Relaxed structures: Fm-3m Mg2Sn(110) on I-42d CuGaS2(110)

4 cells of Mg2Sn(110) on 3 of CuGaS2(110), with [001] along [1-11]; the film is strained by −3.6% and −4.9% in the plane and +2.4% along its normal. The learned potential PET-MAD placed the film on the substrate, for up to three pairs of terminations. DFT then relaxed up to 6 Å on each side of the interface, with the rest of the substrate held and the rest of the film rigid, and the same atoms of each slab alone.

The interface (36 Cu, 36 Ga, 80 Mg, 72 S and 40 Sn atoms), relaxed in r2SCAN+rVV10:
264
Lattice="6.4373 0 0 0.2435 18.2918 0 0 0 60.48" pbc="T T F"
S 3.248 2.337 7.531
S 1.183 8.434 7.531
S 5.556 14.531 7.531
S 5.389 5.406 7.856
S 3.324 11.504 7.856
S 1.26 17.601 7.856
Ga 2.929 0.373 8.376
Cu 5.068 3.237 8.385
Ga 0.864 6.47 8.376
Cu 3.003 9.334 8.385
Ga 5.237 12.568 8.376
Cu 0.939 15.431 8.385
Cu 2.353 2.87 9.553
Cu 0.289 8.968 9.553
Cu 4.661 15.065 9.553
S 2.195 5.25 9.731
Ga 4.312 6.092 9.728
S 6.568 11.347 9.731
Ga 2.247 12.189 9.728
S 4.503 17.445 9.731
Ga 6.62 18.287 9.728
S 0.088 2.283 9.764
S 4.461 8.38 9.764
S 2.397 14.477 9.764
S 3.263 2.287 11.597
Ga 5.424 3.061 11.607
S 5.42 5.346 11.615
Cu 1.143 6.093 11.593
S 1.199 8.384 11.597
Ga 3.359 9.158 11.607
S 3.355 11.443 11.615
Cu 5.516 12.19 11.593
S 5.572 14.482 11.597
Ga 1.295 15.255 11.607
S 1.29 17.541 11.615
Cu 3.451 18.287 11.593
Cu 0 0 13.483
S 6.467 2.285 13.485
Ga 2.186 3.049 13.483
S 2.218 5.337 13.482
Cu 4.373 6.097 13.483
S 4.402 8.382 13.485
Ga 0.122 9.146 13.483
S 0.153 11.434 13.482
Cu 2.308 12.194 13.483
S 2.337 14.48 13.485
Ga 4.495 15.243 13.483
S 4.526 17.531 13.482
Ga 3.219 0 15.359
S 3.25 2.288 15.361
Cu 5.405 3.049 15.359
S 5.434 5.334 15.357
Ga 1.154 6.097 15.359
S 1.185 8.385 15.361
Cu 3.34 9.146 15.359
S 3.37 11.431 15.357
Ga 5.527 12.194 15.359
S 5.558 14.482 15.361
Cu 1.276 15.243 15.359
S 1.305 17.528 15.357
Ga 0 0 17.235
S 0.031 2.288 17.233
Cu 2.186 3.049 17.235
S 2.216 5.334 17.237
Ga 4.373 6.097 17.235
S 4.404 8.385 17.233
Cu 0.122 9.146 17.235
S 6.588 11.431 17.237
Ga 2.308 12.194 17.235
S 2.34 14.482 17.233
Cu 4.495 15.243 17.235
S 4.524 17.528 17.237
Cu 3.219 0 19.111
S 3.248 2.285 19.109
Ga 5.405 3.049 19.111
S 5.436 5.337 19.112
Cu 1.154 6.097 19.111
S 1.183 8.382 19.109
Ga 3.34 9.146 19.111
S 3.372 11.434 19.112
Cu 5.527 12.194 19.111
S 5.556 14.48 19.109
Ga 1.276 15.243 19.111
S 1.307 17.531 19.112
Cu 0 0 20.987
S 6.467 2.285 20.988
Ga 2.186 3.049 20.987
S 2.218 5.337 20.985
Cu 4.373 6.097 20.987
S 4.402 8.382 20.988
Ga 0.122 9.146 20.987
S 0.153 11.434 20.985
Cu 2.308 12.194 20.987
S 2.337 14.48 20.988
Ga 4.495 15.243 20.987
S 4.526 17.531 20.985
Ga 3.219 0 22.862
S 3.25 2.288 22.864
Cu 5.405 3.049 22.862
S 5.434 5.334 22.861
Ga 1.154 6.097 22.862
S 1.185 8.385 22.864
Cu 3.34 9.146 22.862
S 3.37 11.431 22.861
Ga 5.527 12.194 22.862
S 5.558 14.482 22.864
Cu 1.276 15.243 22.862
S 1.305 17.528 22.861
S 0.056 2.282 24.709
Cu 2.201 3.067 24.742
S 4.424 8.374 24.689
Cu 6.558 9.167 24.72
S 0.172 11.437 24.719
S 4.523 17.513 24.725
Ga 6.673 18.285 24.729
S 2.2 5.343 24.765
Ga 4.367 6.092 24.752
Ga 2.331 12.192 24.763
S 2.334 14.486 24.753
Cu 4.497 15.223 24.763
Cu 3.198 0.043 26.546
Ga 3.331 9.135 26.536
S 3.279 2.308 26.596
Ga 5.44 3.043 26.573
S 1.185 8.37 26.55
S 3.429 11.421 26.628
Cu 5.585 12.172 26.616
Ga 1.252 15.218 26.633
S 1.291 17.525 26.616
S 5.397 5.333 26.678
Cu 1.131 6.088 26.668
S 5.543 14.464 26.653
S 0.131 2.291 28.428
S 4.433 8.338 28.363
S 0.33 11.449 28.399
S 4.424 17.584 28.444
Cu 4.194 6.044 28.531
S 2.382 14.464 28.493
Cu 6.639 18.27 28.474
Ga 2.397 3.01 28.607
S 2.018 5.301 28.645
Ga 0.382 9.113 28.6
Ga 4.573 15.343 28.56
Cu 2.546 12.097 28.699
Mg 5.18 12.5 29.823
Mg 2.308 17.89 29.933
Mg 2.515 8.356 30.111
Mg 5.498 3.737 30.156
Mg 5.713 17.962 30.833
Sn 3.402 1.969 30.898
Mg 2.278 13.618 30.927
Mg 2.405 4.731 31.046
Mg 5.57 9.083 31.021
Sn 3.286 10.906 30.997
Sn 4.738 6.337 31.159
Sn 4.68 15.135 31.282
Sn 0.235 4.782 33.047
Mg 5.151 11.515 33.145
Sn 0.343 13.909 33.077
Mg 2.298 16.111 33.127
Mg 5.096 2.382 33.219
Mg 2.243 6.991 33.188
Mg 1.933 2.457 33.295
Sn 0.433 0.175 33.366
Sn 0.574 9.316 33.411
Mg 2.024 11.617 33.406
Mg 5.433 7.176 33.737
Mg 5.515 16.345 33.677
Mg 1.848 0.23 35.781
Mg 5.131 0.21 35.781
Sn 3.521 2.506 35.781
Mg 1.909 4.803 35.781
Mg 5.192 4.783 35.781
Sn 3.582 7.079 35.781
Mg 1.97 9.376 35.781
Mg 5.253 9.355 35.781
Sn 3.643 11.652 35.781
Mg 2.031 13.948 35.781
Mg 5.313 13.928 35.781
Sn 3.704 16.225 35.781
Sn 0.272 0.219 38.219
Mg 1.942 2.496 38.219
Mg 5.097 2.516 38.219
Sn 0.333 4.792 38.219
Mg 2.003 7.069 38.219
Mg 5.158 7.089 38.219
Sn 0.394 9.365 38.219
Mg 2.064 11.642 38.219
Mg 5.219 11.662 38.219
Sn 0.455 13.938 38.219
Mg 2.125 16.215 38.219
Mg 5.28 16.235 38.219
Mg 1.848 0.23 40.657
Mg 5.131 0.21 40.657
Sn 3.521 2.506 40.657
Mg 1.909 4.803 40.657
Mg 5.192 4.783 40.657
Sn 3.582 7.079 40.657
Mg 1.97 9.376 40.657
Mg 5.253 9.355 40.657
Sn 3.643 11.652 40.657
Mg 2.031 13.948 40.657
Mg 5.313 13.928 40.657
Sn 3.704 16.225 40.657
Sn 0.272 0.219 43.095
Mg 1.942 2.496 43.095
Mg 5.097 2.516 43.095
Sn 0.333 4.792 43.095
Mg 2.003 7.069 43.095
Mg 5.158 7.089 43.095
Sn 0.394 9.365 43.095
Mg 2.064 11.642 43.095
Mg 5.219 11.662 43.095
Sn 0.455 13.938 43.095
Mg 2.125 16.215 43.095
Mg 5.28 16.235 43.095
Mg 1.848 0.23 45.533
Mg 5.131 0.21 45.533
Sn 3.521 2.506 45.532
Mg 1.909 4.803 45.533
Mg 5.192 4.783 45.533
Sn 3.582 7.079 45.532
Mg 1.97 9.376 45.533
Mg 5.253 9.355 45.533
Sn 3.643 11.652 45.532
Mg 2.031 13.948 45.533
Mg 5.313 13.928 45.533
Sn 3.704 16.225 45.532
Sn 0.272 0.219 47.97
Mg 1.942 2.496 47.971
Mg 5.097 2.516 47.97
Sn 0.333 4.792 47.97
Mg 2.003 7.069 47.971
Mg 5.158 7.089 47.97
Sn 0.394 9.365 47.97
Mg 2.064 11.642 47.971
Mg 5.219 11.662 47.97
Sn 0.455 13.938 47.97
Mg 2.125 16.215 47.971
Mg 5.28 16.235 47.97
Sn 3.52 2.507 50.391
Sn 3.58 7.08 50.391
Sn 3.641 11.653 50.391
Sn 3.702 16.226 50.391
Mg 1.806 0.229 50.458
Mg 5.175 0.21 50.458
Mg 1.867 4.802 50.458
Mg 5.236 4.784 50.458
Mg 1.928 9.375 50.458
Mg 5.297 9.356 50.458
Mg 1.989 13.948 50.458
Mg 5.358 13.929 50.458
Mg 1.859 2.489 52.721
Mg 5.176 2.519 52.724
Mg 1.92 7.062 52.721
Mg 5.237 7.091 52.724
Mg 1.981 11.635 52.721
Mg 5.298 11.664 52.724
Mg 2.042 16.208 52.721
Mg 5.359 16.237 52.724
Sn 0.268 0.217 52.986
Sn 0.329 4.79 52.986
Sn 0.39 9.363 52.986
Sn 0.451 13.935 52.986

The strained slab of Fm-3m Mg2Sn(110) alone (80 Mg and 40 Sn atoms), relaxed in r2SCAN+rVV10:
120
Lattice="6.4373 0 0 0.2435 18.2918 0 0 0 35.84" pbc="T T F"
Sn 3.583 2.456 6.787
Sn 3.643 7.029 6.787
Sn 3.704 11.602 6.787
Sn 3.764 16.175 6.787
Mg 2.022 0.184 7.067
Mg 5.082 0.155 7.069
Mg 5.143 4.729 7.068
Mg 2.083 4.757 7.069
Mg 2.143 9.33 7.067
Mg 5.203 9.301 7.069
Mg 2.204 13.903 7.068
Mg 5.264 13.875 7.069
Mg 2.05 2.447 9.346
Mg 5.116 2.468 9.345
Mg 2.111 7.02 9.346
Mg 5.177 7.041 9.346
Mg 2.172 11.593 9.346
Mg 5.238 11.614 9.345
Mg 2.233 16.166 9.346
Mg 5.299 16.187 9.345
Sn 0.334 0.171 9.365
Sn 0.395 4.744 9.365
Sn 0.456 9.317 9.365
Sn 0.517 13.89 9.365
Mg 1.912 0.182 11.824
Mg 5.194 0.162 11.825
Sn 3.585 2.458 11.824
Mg 5.255 4.735 11.825
Mg 1.973 4.755 11.824
Sn 3.646 7.031 11.824
Mg 2.034 9.328 11.824
Mg 5.316 9.308 11.825
Sn 3.707 11.604 11.824
Mg 2.094 13.901 11.824
Mg 5.377 13.881 11.825
Sn 3.768 16.177 11.824
Sn 0.336 0.172 14.262
Mg 2.006 2.448 14.262
Mg 5.161 2.469 14.262
Sn 0.397 4.745 14.262
Mg 2.067 7.021 14.262
Mg 5.222 7.041 14.262
Sn 0.458 9.318 14.262
Mg 2.128 11.594 14.262
Mg 5.283 11.614 14.262
Sn 0.518 13.891 14.262
Mg 2.189 16.167 14.262
Mg 5.343 16.187 14.262
Mg 1.912 0.182 16.7
Mg 5.194 0.162 16.7
Sn 3.585 2.458 16.7
Mg 5.255 4.735 16.7
Mg 1.973 4.755 16.7
Sn 3.646 7.031 16.7
Mg 2.034 9.328 16.7
Mg 5.316 9.308 16.7
Sn 3.707 11.604 16.7
Mg 2.094 13.901 16.7
Mg 5.377 13.881 16.7
Sn 3.768 16.177 16.7
Sn 0.336 0.172 19.138
Mg 2.006 2.448 19.138
Mg 5.161 2.469 19.138
Sn 0.397 4.745 19.138
Mg 2.067 7.021 19.138
Mg 5.222 7.041 19.138
Sn 0.458 9.318 19.138
Mg 2.128 11.594 19.138
Mg 5.283 11.614 19.138
Sn 0.518 13.891 19.138
Mg 2.189 16.167 19.138
Mg 5.343 16.187 19.138
Mg 1.912 0.182 21.576
Mg 5.194 0.162 21.576
Sn 3.585 2.458 21.576
Mg 5.255 4.735 21.576
Mg 1.973 4.755 21.576
Sn 3.646 7.031 21.576
Mg 2.034 9.328 21.576
Mg 5.316 9.308 21.576
Sn 3.707 11.604 21.576
Mg 2.094 13.901 21.576
Mg 5.377 13.881 21.576
Sn 3.768 16.177 21.576
Sn 0.336 0.172 24.014
Mg 2.006 2.448 24.014
Mg 5.161 2.469 24.014
Sn 0.397 4.745 24.014
Mg 2.067 7.021 24.014
Mg 5.222 7.041 24.014
Sn 0.458 9.318 24.014
Mg 2.128 11.594 24.014
Mg 5.283 11.614 24.014
Sn 0.518 13.891 24.014
Mg 2.189 16.167 24.014
Mg 5.343 16.187 24.014
Sn 3.583 2.459 26.435
Sn 3.644 7.032 26.435
Sn 3.705 11.605 26.435
Sn 3.766 16.178 26.435
Mg 1.87 0.181 26.501
Mg 5.239 0.163 26.501
Mg 5.3 4.736 26.501
Mg 1.931 4.755 26.501
Mg 1.992 9.327 26.501
Mg 5.361 9.309 26.501
Mg 2.053 13.9 26.501
Mg 5.422 13.882 26.501
Mg 1.923 2.441 28.764
Mg 5.24 2.471 28.767
Mg 1.984 7.014 28.764
Mg 5.301 7.044 28.767
Mg 2.045 11.587 28.764
Mg 5.361 11.617 28.767
Mg 2.105 16.16 28.764
Mg 5.422 16.19 28.767
Sn 0.332 0.169 29.03
Sn 0.393 4.742 29.03
Sn 0.454 9.315 29.03
Sn 0.515 13.888 29.03
